Relaxed structures: P4/mmm CoPt(001) on Pm-3m SrMg(100)

5 cells of CoPt(001) on 2 of SrMg(100), with [2-10] along [011]; the film is strained by −1.1% and −1.1% in the plane and +1.2% along its normal. The learned potential PET-MAD placed the film on the substrate, for up to three pairs of terminations. DFT then relaxed up to 6 Å on each side of the interface, with the rest of the substrate held and the rest of the film rigid, and the same atoms of each slab alone.

The interface (20 Co, 6 Mg, 20 Pt and 6 Sr atoms), relaxed in r2SCAN+rVV10:
52
Lattice="4.1791 4.1791 0 -4.1791 4.1791 0 0 0 38.4" pbc="T T F"
Sr -0.002 0.006 7.026
Sr -0.002 4.185 7.026
Mg -2.09 2.093 9.095
Mg 2.089 2.093 9.095
Sr -0.003 4.179 11.155
Sr 4.176 4.179 11.155
Mg 1.928 2.423 13.351
Mg 2.24 5.925 13.354
Sr -3.73 3.937 15.425
Sr -0.466 4.413 15.431
Mg 1.759 2.715 16.438
Mg 2.409 5.637 16.442
Pt -0.007 2.093 18.245
Pt -2.534 2.963 18.303
Pt 3.345 3.761 18.261
Pt 0.819 4.601 18.26
Pt -1.661 5.399 18.31
Co 1.662 2.924 20.1
Co -0.83 3.746 20.112
Co -3.369 4.617 20.113
Co 2.504 5.44 20.098
Co -0.006 6.269 20.1
Pt -0.008 2.092 21.991
Pt -2.516 2.929 21.988
Pt 3.333 3.764 21.985
Pt 0.83 4.6 21.984
Pt -1.679 5.435 21.987
Co 1.664 2.928 23.856
Co -0.844 3.764 23.856
Co -3.351 4.6 23.856
Co 2.5 5.435 23.856
Co -0.008 6.271 23.856
Pt -0.008 2.092 25.734
Pt -2.515 2.928 25.734
Pt 3.335 3.764 25.734
Pt 0.828 4.6 25.734
Pt -1.679 5.435 25.734
Co 1.664 2.928 27.612
Co -0.844 3.764 27.612
Co -3.351 4.6 27.612
Co 2.5 5.435 27.612
Co -0.008 6.271 27.612
Pt -0.008 2.092 29.489
Pt -2.515 2.928 29.489
Pt 3.335 3.764 29.489
Pt 0.828 4.6 29.489
Pt -1.679 5.435 29.489
Co 1.664 2.928 31.367
Co -0.844 3.764 31.367
Co -3.351 4.6 31.367
Co 2.5 5.435 31.367
Co -0.008 6.271 31.367

The strained slab of P4/mmm CoPt(001) alone (20 Co and 20 Pt atoms), relaxed in r2SCAN+rVV10:
40
Lattice="4.1791 4.1791 0 -4.1791 4.1791 0 0 0 26.88" pbc="T T F"
Pt -0.008 2.093 6.933
Pt -2.515 2.929 6.933
Pt 3.335 3.764 6.933
Pt 0.828 4.6 6.933
Pt -1.679 5.436 6.933
Co 1.664 2.929 8.717
Co -0.844 3.764 8.717
Co -3.351 4.6 8.717
Co 2.5 5.436 8.717
Co -0.008 6.272 8.717
Pt -0.008 2.093 10.643
Pt -2.516 2.928 10.643
Pt 3.335 3.764 10.643
Pt 0.828 4.6 10.643
Pt -1.68 5.436 10.643
Co 1.663 2.928 12.501
Co -0.844 3.764 12.501
Co -3.351 4.6 12.501
Co 2.499 5.436 12.501
Co -0.008 6.272 12.501
Pt -0.008 2.092 14.379
Pt -2.516 2.928 14.379
Pt 3.335 3.764 14.379
Pt 0.828 4.6 14.379
Pt -1.68 5.436 14.379
Co 1.663 2.928 16.256
Co -0.844 3.764 16.256
Co -3.351 4.6 16.256
Co 2.499 5.436 16.256
Co -0.008 6.272 16.256
Pt -0.008 2.092 18.134
Pt -2.516 2.928 18.134
Pt 3.335 3.764 18.134
Pt 0.828 4.6 18.134
Pt -1.68 5.436 18.134
Co 1.663 2.928 20.012
Co -0.844 3.764 20.012
Co -3.351 4.6 20.012
Co 2.499 5.436 20.012
Co -0.008 6.272 20.012

The interface (20 Co, 6 Mg, 20 Pt and 6 Sr atoms), relaxed in r2SCAN+rVV10:
52
Lattice="4.1791 4.1791 0 -4.1791 4.1791 0 0 0 38.4" pbc="T T F"
Sr -0.002 0.006 7.091
Sr -0.002 4.185 7.091
Mg -2.09 2.093 9.159
Mg 2.089 2.093 9.159
Sr -0.003 4.179 11.22
Sr 4.176 4.179 11.22
Mg 1.773 6.112 13.341
Mg -1.785 6.432 13.342
Sr 0.227 0.412 15.293
Sr -0.248 3.782 15.296
Mg 1.488 5.954 16.469
Mg -1.514 6.603 16.472
Co 1.121 1.636 18.276
Co -1.156 2.568 18.278
Co 2.074 4.192 18.274
Co -0.436 4.963 18.251
Co 0.406 7.596 18.25
Pt -2.106 4.192 20.118
Pt 1.24 5.87 20.082
Pt -1.273 6.692 20.08
Pt -0.439 0.841 20.162
Pt 0.406 3.362 20.162
Co 1.257 1.685 22.011
Co -1.29 2.52 22.011
Co 2.073 4.191 21.995
Co -0.436 5.054 21.999
Co 0.402 7.508 21.999
Pt -0.435 0.849 23.876
Pt 0.401 3.356 23.876
Pt -2.106 4.192 23.876
Pt 1.237 5.863 23.876
Pt -1.271 6.699 23.876
Co 1.237 1.684 25.754
Co -1.271 2.52 25.754
Co 2.073 4.192 25.754
Co -0.435 5.028 25.754
Co 0.401 7.535 25.754
Pt -0.435 0.849 27.631
Pt 0.401 3.356 27.631
Pt -2.106 4.192 27.631
Pt 1.237 5.863 27.631
Pt -1.271 6.699 27.631
Co 1.237 1.684 29.509
Co -1.271 2.52 29.509
Co 2.073 4.192 29.509
Co -0.435 5.028 29.509
Co 0.401 7.535 29.509
Pt -0.435 0.849 31.386
Pt 0.401 3.356 31.386
Pt -2.106 4.192 31.386
Pt 1.237 5.863 31.386
Pt -1.271 6.699 31.386

The strained slab of P4/mmm CoPt(001) alone (20 Co and 20 Pt atoms), relaxed in r2SCAN+rVV10:
40
Lattice="4.1791 4.1791 0 -4.1791 4.1791 0 0 0 26.88" pbc="T T F"
Co 1.236 1.686 6.904
Co -1.271 2.522 6.904
Co 2.072 4.194 6.904
Co -0.435 5.029 6.904
Co 0.4 7.537 6.904
Pt -0.435 0.85 8.748
Pt 0.4 3.358 8.748
Pt -2.107 4.194 8.748
Pt 1.236 5.865 8.748
Pt -1.271 6.701 8.748
Co 1.236 1.686 10.618
Co -1.271 2.522 10.618
Co 2.072 4.194 10.618
Co -0.435 5.029 10.618
Co 0.4 7.537 10.618
Pt -0.435 0.85 12.501
Pt 0.4 3.358 12.501
Pt -2.107 4.194 12.501
Pt 1.236 5.865 12.501
Pt -1.271 6.701 12.501
Co 1.236 1.686 14.379
Co -1.271 2.522 14.379
Co 2.072 4.194 14.379
Co -0.435 5.029 14.379
Co 0.4 7.537 14.379
Pt -0.435 0.85 16.256
Pt 0.4 3.358 16.256
Pt -2.107 4.194 16.256
Pt 1.236 5.865 16.256
Pt -1.271 6.701 16.256
Co 1.236 1.686 18.134
Co -1.271 2.522 18.134
Co 2.072 4.194 18.134
Co -0.435 5.029 18.134
Co 0.4 7.537 18.134
Pt -0.435 0.85 20.012
Pt 0.4 3.358 20.012
Pt -2.107 4.194 20.012
Pt 1.236 5.865 20.012
Pt -1.271 6.701 20.012

The interface (20 Co, 6 Mg, 20 Pt and 6 Sr atoms), relaxed in r2SCAN+rVV10:
52
Lattice="4.1791 4.1791 0 -4.1791 4.1791 0 0 0 40.32" pbc="T T F"
Mg 2.089 2.089 7.058
Mg 2.089 6.268 7.058
Sr 0 0 9.102
Sr 0 4.179 9.102
Mg -2.086 2.092 11.192
Mg -2.086 6.271 11.192
Sr -0.018 4.123 13.312
Sr 4.171 4.173 13.314
Mg -2.037 6.223 15.314
Mg 1.978 6.186 15.354
Sr -0.076 3.955 17.621
Sr -0.028 8.318 17.608
Pt -2.01 2.507 19.954
Pt 0.512 1.672 20.09
Pt -1.165 5.03 20.14
Pt 1.382 4.171 20.159
Pt -0.326 7.5 20.294
Co -0.371 3.318 21.898
Co -2.776 4.141 21.937
Co 3.011 5.101 21.933
Co 2.131 2.463 21.964
Co 0.58 5.82 21.951
Pt 0.513 1.65 23.837
Pt 1.351 4.158 23.824
Pt -1.149 5 23.83
Pt -0.324 7.508 23.802
Pt -1.994 2.495 23.854
Co 2.187 2.489 25.697
Co -0.321 3.325 25.697
Co -2.828 4.161 25.697
Co 3.022 4.997 25.697
Co 0.515 5.833 25.697
Pt 0.515 1.653 27.575
Pt -1.992 2.489 27.575
Pt 1.351 4.161 27.575
Pt -1.157 4.997 27.575
Pt -0.321 7.504 27.575
Co 2.187 2.489 29.452
Co -0.321 3.325 29.452
Co -2.828 4.161 29.452
Co 3.022 4.997 29.452
Co 0.515 5.833 29.452
Pt 0.515 1.653 31.33
Pt -1.992 2.489 31.33
Pt 1.351 4.161 31.33
Pt -1.157 4.997 31.33
Pt -0.321 7.504 31.33
Co 2.187 2.489 33.208
Co -0.321 3.325 33.208
Co -2.828 4.161 33.208
Co 3.022 4.997 33.208
Co 0.515 5.833 33.208
